Relaxed crystal structures

AlBO3 (R-3), relaxed in r2SCAN:
{"group": "R-3", "cell": {"a": 4.539, "c": 15.175}, "sites": [["Al", "6c", 0, 0, 0.1651], ["B", "6c", 0, 0, 0.4223], ["O", "18f", -0.0256, 0.3354, 0.9035]]}

BeSiO3 (R-3), relaxed in r2SCAN:
{"group": "R-3", "cell": {"a": 4.52, "c": 13.534}, "sites": [["Be", "6c", 0, 0, 0.0996], ["Si", "6c", 0, 0, 0.3367], ["O", "18f", 0.005, 0.3477, 0.9276]]}
